Relaxed point defects in K3InSb2 (Ibam)

Each is one defect in a periodic cell, named by the atoms that it adds and removes. Nearby atoms may have rearranged, and its site needn't be the most stable one. Unless it was free, the lattice is the bulk crystal's, which may come from another functional.

One interstitial H atom (HIn8K24Sb16, charge +1), loosely relaxed in r2SCAN+rVV10:
49
Lattice="8.2427 0 -7.3781 8.2427 0 7.3781 0 -15.3453 0" pbc="T T T"
In 8.194 -7.789 -5.475
K 8.245 -0.016 -5.547
Sb 5.748 -13.786 -3.704
K 10.662 -12.698 -3.702
Sb 9.882 -9.282 -3.702
Sb 6.691 -6.083 -3.731
K 5.851 -2.662 -3.694
Sb 10.745 -1.56 -3.69
K 6.556 -10.41 -3.6
K 10.033 -4.991 -3.617
In 4.135 -15.344 -1.854
In 8.284 -7.666 -1.857
K 12.352 -7.719 -1.852
K 8.251 -15.331 -1.843
K 4.228 -7.546 -1.844
In 12.355 -0.012 -1.821
Sb 2.502 -13.806 -0.007
Sb 10.742 -13.766 0.01
K 5.823 -12.684 0.01
K 14.084 -12.712 0.004
K 1.625 -10.489 -0.026
K 9.96 -10.37 -0.009
Sb 14.818 -9.269 0.022
Sb 6.647 -9.2 0.011
Sb 1.625 -6.124 -0.031
Sb 9.901 -6.138 0.024
K 14.614 -5.005 0.021
K 6.623 -4.923 0.029
K 2.45 -2.576 -0.042
K 10.647 -2.643 0
Sb 5.771 -1.564 -0.012
Sb 13.994 -1.578 -0.001
H 0.837 -4.7 0.583
In 4.129 -0.007 1.827
K 8.265 -0.005 1.845
In 12.356 -0.016 1.838
K 4.143 -7.711 1.889
In 8.243 -7.651 1.888
K 12.36 -7.697 1.893
K 6.579 -10.42 3.643
K 9.928 -4.968 3.629
Sb 5.746 -13.81 3.693
K 10.676 -12.645 3.692
Sb 6.568 -6.041 3.689
K 5.855 -2.624 3.707
Sb 10.751 -1.583 3.696
Sb 9.872 -9.139 3.829
In 8.039 -7.681 5.495
K 8.256 -0.005 5.538

One interstitial H atom (HIn8K24Sb16, charge -1), relaxed in r2SCAN+rVV10:
49
Lattice="8.2427 0 -7.3781 8.2427 0 7.3781 0 -15.3453 0" pbc="T T T"
In 8.247 -7.604 -5.551
K 8.221 -15.319 -5.505
K 10.689 -12.632 -3.756
Sb 5.724 -13.697 -3.669
K 6.458 -10.272 -3.743
Sb 9.811 -9.23 -3.718
Sb 6.637 -6.038 -3.668
K 9.986 -4.994 -3.695
K 5.82 -2.616 -3.682
Sb 10.707 -1.605 -3.648
In 12.341 -15.314 -1.865
K 12.329 -7.635 -1.914
In 4.142 -15.312 -1.829
K 8.246 -15.278 -1.843
In 8.241 -7.656 -1.849
K 4.156 -7.629 -1.794
K 14.233 -12.599 -0.205
K 1.375 -10.601 -0.233
Sb 10.777 -13.69 -0.023
K 10.024 -10.268 0.043
Sb 6.666 -9.233 0.013
Sb 14.769 -9.06 0.009
Sb 1.65 -6.034 0.003
Sb 9.852 -6.039 -0.041
K 6.508 -4.992 -0.01
K 14.792 -4.931 -0.022
K 2.353 -2.575 -0.038
K 10.664 -2.624 -0.013
Sb 5.775 -1.602 -0.043
Sb 14.008 -1.49 -0.003
Sb 2.543 -13.856 0.106
K 5.801 -12.63 0.067
K 8.271 -15.316 1.811
In 12.365 -15.246 1.845
K 4.124 -7.794 1.84
In 8.236 -7.601 1.835
K 12.365 -7.449 1.836
In 4.117 -0.088 1.843
Sb 5.701 -13.862 3.581
Sb 9.957 -9.046 3.661
Sb 6.601 -6.03 3.67
K 9.944 -4.931 3.698
K 5.889 -2.568 3.719
Sb 10.721 -1.493 3.688
K 10.521 -12.594 3.898
K 6.884 -10.614 3.927
K 8.25 -15.013 5.53
H 8.256 -12.268 5.534
In 8.242 -7.593 5.529

One interstitial H atom (HIn8K24Sb16, atomic moments summing to 0.4 μB), loosely relaxed in r2SCAN+rVV10:
49
Lattice="8.2427 0 -7.3781 8.2427 0 7.3781 0 -15.3453 0" pbc="T T T"
H 9.502 -4.665 -6.248
In 8.166 -7.682 -5.542
K 8.258 -0.054 -5.54
Sb 5.772 -13.795 -3.712
K 10.658 -12.683 -3.689
K 6.497 -10.375 -3.69
Sb 9.838 -9.252 -3.716
Sb 6.605 -6.073 -3.667
K 5.841 -2.657 -3.675
Sb 10.75 -1.571 -3.683
K 9.975 -5.007 -3.642
In 4.135 -15.334 -1.865
K 8.263 -15.335 -1.851
In 12.366 -15.341 -1.853
In 8.229 -7.682 -1.858
K 12.341 -7.68 -1.853
K 4.129 -7.638 -1.825
K 2.459 -2.637 -0.064
Sb 2.502 -13.794 -0.002
Sb 10.749 -13.776 0.004
K 5.839 -12.682 -0.007
K 14.092 -12.713 -0.005
K 1.594 -10.4 0.014
K 9.984 -10.333 -0.033
Sb 6.621 -9.251 -0.004
Sb 14.757 -9.295 0.029
Sb 9.859 -6.109 -0.018
Sb 1.631 -6.039 -0.046
K 6.551 -4.966 0.001
K 14.794 -4.999 0.043
K 10.658 -2.681 -0.011
Sb 13.993 -1.577 -0.018
Sb 5.768 -1.544 -0.008
K 8.257 -15.338 1.846
K 4.113 -7.707 1.838
In 8.239 -7.665 1.839
In 12.367 -0.015 1.838
K 12.337 -7.631 1.859
In 4.133 -0.01 1.85
K 6.516 -10.395 3.624
Sb 5.754 -13.784 3.681
K 10.697 -12.635 3.667
Sb 9.876 -9.22 3.68
Sb 6.572 -6.103 3.665
K 9.914 -5.013 3.702
K 5.834 -2.668 3.698
Sb 10.743 -1.576 3.685
K 8.25 -15.342 5.521
In 8.106 -7.761 5.505
